Relaxed structures from a DFT study of these cases:
- HfCl4 adsorbed on a full inhibitor layer of trimethoxy(phenyl)silane (bound by SiPh(OMe)3 + H* → SiC8H11O2* + CH4O; 2.5 per nm²) on amorphous HfO2 with 6.7 OH per nm²
- the reaction O-H* + HfCl4 → O-HfCl3* + HCl at a full inhibitor layer of trimethoxy(phenyl)silane (bound by SiPh(OMe)3 + H* → SiC8H11O2* + CH4O; 2.5 per nm²) on amorphous HfO2 with 6.7 OH per nm²
- the reaction HfCl4 → HfCl3* + Cl* at a full inhibitor layer of trimethoxy(phenyl)silane (bound by SiPh(OMe)3 + H* → SiC8H11O2* + CH4O; 2.5 per nm²) on amorphous HfO2 with 6.7 OH per nm²
- HfCl4 adsorbed on a full inhibitor layer of trimethoxy(phenyl)silane (bound by SiPh(OMe)3 + H* → SiC8H11O2* + CH4O; 2.5 per nm²), less one molecule per cell, on amorphous HfO2 with 6.7 OH per nm²
- the reaction O-H* + HfCl4 → O-HfCl3* + HCl at a full inhibitor layer of trimethoxy(phenyl)silane (bound by SiPh(OMe)3 + H* → SiC8H11O2* + CH4O; 2.5 per nm²), less one molecule per cell, on amorphous HfO2 with 6.7 OH per nm²

They can include metastable forms and reference structures, such as a clean host or a free molecule. Learned potentials proposed many of the starting structures, and made any amorphous part.

A slab (C16H34Hf28O67Si2), relaxed in r2SCAN+rVV10 with the first 49 atoms held:
147
Lattice="11.0452 0 0 -0.3012 10.8186 0 0 0 30" pbc="T T F"
H 3.936 6.808 6
O 4.147 7.473 6.655
H 0.503 1.544 7.021
H 2.618 3.776 7.005
O 1.034 0.885 7.479
O 1.971 3.436 7.627
H 6.892 8.544 7.691
O 1.544 9.102 7.87
O 9.528 8.735 8.066
Hf 3.057 7.979 8.209
H 4.377 10.627 8.22
O 2.018 6.307 8.3
O 4.565 9.685 8.312
O 6.901 8.257 8.61
Hf -0.088 9.996 8.559
O 10.165 4.413 8.75
Hf 2.333 1.742 8.914
O 4.261 1.958 8.916
Hf 1.026 4.792 8.981
H 6.879 6.044 8.958
O 9.872 0.572 9.287
O 6.962 5.309 9.578
O 7.571 2.533 9.751
Hf 8.725 8.243 9.782
O 1.72 0.124 9.932
Hf 5.617 9.168 10.042
O 1.548 3.061 10.13
Hf 8.717 4.309 10.109
O 3.958 7.954 10.117
Hf 5.618 2.347 10.356
O 9.403 6.454 10.389
O 10.53 9.066 10.431
O 5.564 0.263 10.567
Hf 8.797 1.012 10.78
O 7.66 9.826 10.836
O 0.983 5.385 10.872
O 5.046 4.194 10.951
O 6.887 7.56 10.973
O 9.74 2.813 11.216
Hf 6.206 5.764 11.69
O 1.466 8.172 11.661
Hf 0.733 10.249 11.7
Hf -0.152 6.857 11.828
Hf 0.517 3.438 11.92
O 7.726 4.499 11.956
O 4.279 2.079 12.061
O 6.846 1.814 12.203
Hf 3.387 7.977 12.179
O 5.192 9.052 12.168
O 9.971 0.183 12.265
O 1.004 1.497 12.353
O 4.186 6.132 12.359
Hf 5.173 0.307 12.632
O 10.286 5.043 12.605
O 2.792 10.184 12.554
Hf 7.392 8.698 12.741
Hf 4.036 3.936 12.82
O 9.418 8.119 12.77
O 2.069 4.017 13.162
O 6.817 6.883 13.486
O 6.699 10.469 13.476
Hf 7.489 3.173 13.593
O 5.805 4.336 13.59
O 0.45 9.929 13.729
O 0.377 6.881 13.921
Hf 10.791 1.086 14.001
O -0.051 3.169 14.218
O 8.859 1.764 14.261
O 2.983 8.12 14.252
O 4.455 0.16 14.522
Hf 10.217 5.159 14.591
Hf 10.143 8.629 14.725
Hf 2.263 10.095 14.714
O 3.875 2.794 14.818
O 8.286 4.693 14.845
H 5.734 5.006 14.831
O 7.977 8.81 14.827
Hf 7.894 0.177 15.122
O 1.559 1.253 15.092
O 6.542 1.932 15.068
Hf 1.89 3.343 15.118
O 3.205 5.25 15.163
Hf 1.873 6.836 15.39
Hf 7.399 6.79 15.441
O 9.622 10.558 15.406
O 9.462 6.884 15.605
O 0.753 5.034 15.843
O 5.805 5.476 15.757
O 0.952 8.638 15.876
Hf 4.859 1.476 16.011
O 6.234 8.046 16.567
O 3.024 10.657 16.637
O 6.182 10.778 16.634
H 6.037 9.8 16.739
Hf 4.221 4.981 16.887
H 6.309 3.457 16.972
O 2.759 3.395 17.147
H 5.491 7.683 17.06
O 5.416 3.208 17.244
O 2.897 6.661 17.242
H 8.954 4.234 17.392
H 9.85 5.752 17.642
H 0.076 10.212 17.559
O 7.789 5.914 17.731
H 2.221 3.234 17.931
H 3.041 7.387 17.867
C 8.996 5.161 17.969
H 9.333 0.536 18.191
Si 2.898 10.646 18.227
C 0.404 0.194 18.291
O 5.195 5.921 18.424
H 8.676 8.18 18.484
H 7.48 9.484 18.487
O 4.443 0.865 18.592
C 10.272 0.85 18.636
C 1.629 0.59 18.845
O 3.196 9.134 18.793
H 9.096 4.919 19.026
Si 6.67 6.225 18.96
H 6.402 1.126 19.124
C 7.898 8.668 19.08
O 6.864 7.77 19.449
C 5.522 0.591 19.481
C 10.296 1.912 19.534
H 5.448 10.341 19.507
C 1.637 1.662 19.749
H 6.182 3.368 19.668
H 9.377 2.424 19.799
H 8.353 9.08 19.986
C 0.459 2.319 20.092
H 2.579 1.998 20.173
C 3.067 8.761 20.166
C 7.101 5.159 20.426
H 3.796 7.975 20.365
H 2.059 8.389 20.358
H 5.267 0.941 20.485
C 6.765 3.8 20.476
H 0.479 3.148 20.791
H 3.264 9.603 20.837
C 7.176 3.004 21.539
C 7.842 5.694 21.487
H 8.099 6.747 21.475
H 6.925 1.95 21.561
C 7.922 3.551 22.577
C 8.248 4.901 22.555
H 8.244 2.927 23.403
H 8.819 5.336 23.367

A slab (C16Cl4H34Hf29O67Si2), relaxed in r2SCAN+rVV10 with the first 49 atoms held:
152
Lattice="11.0452 0 0 -0.3012 10.8186 0 0 0 30" pbc="T T F"
H 3.936 6.808 6
O 4.147 7.473 6.655
H 0.503 1.544 7.021
H 2.618 3.776 7.005
O 1.034 0.885 7.479
O 1.971 3.436 7.627
H 6.892 8.544 7.691
O 1.544 9.102 7.87
O 9.528 8.735 8.066
Hf 3.057 7.979 8.209
H 4.377 10.627 8.22
O 2.018 6.307 8.3
O 4.565 9.685 8.312
O 6.901 8.257 8.61
Hf -0.088 9.996 8.559
O 10.165 4.413 8.75
Hf 2.333 1.742 8.914
O 4.261 1.958 8.916
Hf 1.026 4.792 8.981
H 6.879 6.044 8.958
O 9.872 0.572 9.287
O 6.962 5.309 9.578
O 7.571 2.533 9.751
Hf 8.725 8.243 9.782
O 1.72 0.124 9.932
Hf 5.617 9.168 10.042
O 1.548 3.061 10.13
Hf 8.717 4.309 10.109
O 3.958 7.954 10.117
Hf 5.618 2.347 10.356
O 9.403 6.454 10.389
O 10.53 9.066 10.431
O 5.564 0.263 10.567
Hf 8.797 1.012 10.78
O 7.66 9.826 10.836
O 0.983 5.385 10.872
O 5.046 4.194 10.951
O 6.887 7.56 10.973
O 9.74 2.813 11.216
Hf 6.206 5.764 11.69
O 1.466 8.172 11.661
Hf 0.733 10.249 11.7
Hf -0.152 6.857 11.828
Hf 0.517 3.438 11.92
O 7.726 4.499 11.956
O 4.279 2.079 12.061
O 6.846 1.814 12.203
Hf 3.387 7.977 12.179
O 5.192 9.052 12.168
O 9.969 0.18 12.26
O 0.999 1.495 12.36
O 4.195 6.147 12.369
O 10.299 5.047 12.643
O 2.799 10.198 12.571
Hf 5.132 0.307 12.652
Hf 7.384 8.705 12.733
Hf 4.064 3.951 12.847
O 9.401 8.126 12.813
O 2.071 4.04 13.146
O 6.778 6.88 13.424
O 6.708 10.456 13.486
Hf 7.45 3.17 13.553
O 5.819 4.34 13.622
O 0.457 9.926 13.733
O 0.409 6.873 13.92
Hf 10.777 1.072 13.997
O -0.046 3.147 14.224
O 8.854 1.768 14.3
O 3.027 8.13 14.259
O 4.472 0.132 14.58
O 3.841 2.744 14.682
Hf 10.277 5.129 14.651
O 8.238 4.776 14.766
Hf 10.18 8.623 14.752
Hf 2.262 10.107 14.78
O 7.865 8.702 14.932
O 6.532 1.883 14.994
Hf 7.86 0.179 15.146
O 1.539 1.228 15.107
Hf 1.918 3.318 15.073
O 3.309 5.291 15.147
H 5.043 6.446 15.17
Hf 7.517 6.642 15.268
Hf 1.918 6.829 15.383
O 9.576 10.517 15.38
O 9.535 6.855 15.572
O 0.881 5.018 15.778
O 0.968 8.652 15.858
Hf 4.841 1.573 15.986
O 5.584 6.354 15.98
H 6.426 3.685 16.297
H 9.682 2.59 16.567
O 6.514 0.104 16.734
O 3.003 10.721 16.726
O 5.621 3.51 16.797
O 2.866 3.382 17.044
Hf 4.213 5.042 16.981
O 9.583 4.561 17.101
O 2.871 6.703 17.246
H 6.002 10.144 17.266
C 9.843 3.204 17.456
O 7.768 6.383 17.508
H 0.108 10.563 17.705
H 10.874 3.092 17.802
H 2.458 3.112 17.878
H 9.686 8.717 18.005
H 7.081 6.781 18.118
H 2.684 7.166 18.074
O 4.477 1.445 18.23
H 9.173 2.874 18.248
Si 9.159 5.724 18.183
Si 3.236 0.296 18.277
O 10.377 6.781 18.28
C 0.444 0.434 18.542
H 6.35 2.082 18.767
C 10.208 8.109 18.755
C 1.663 1.032 18.895
O 4.553 5.1 18.929
H 0.151 8.533 18.922
H 9.401 0.218 19.003
Cl 5.729 7.87 19.109
C 5.475 1.652 19.247
C 10.336 0.705 19.267
H 6.884 4.145 19.304
O 3.386 9.95 19.302
H 5.742 0.698 19.703
H 9.639 8.138 19.692
C 8.766 5.053 19.85
C 1.674 1.962 19.945
H 5.084 2.348 19.99
C 7.606 4.306 20.1
H 2.596 2.454 20.245
C 10.371 1.605 20.33
Cl 2.288 7.074 20.423
Hf 4.453 6.128 20.538
C 0.511 2.256 20.649
H 10.572 5.838 20.73
C 3.324 10.116 20.723
H 9.471 1.819 20.895
C 9.663 5.271 20.903
H 3.835 0.327 21.025
H 2.337 9.837 21.093
H 4.076 9.462 21.165
C 7.36 3.783 21.363
H 0.541 2.977 21.456
H 6.455 3.221 21.557
Cl 3.801 4.222 21.848
C 9.405 4.764 22.171
Cl 5.906 6.898 22.278
C 8.258 4.018 22.4
H 10.099 4.957 22.98
H 8.048 3.63 23.39
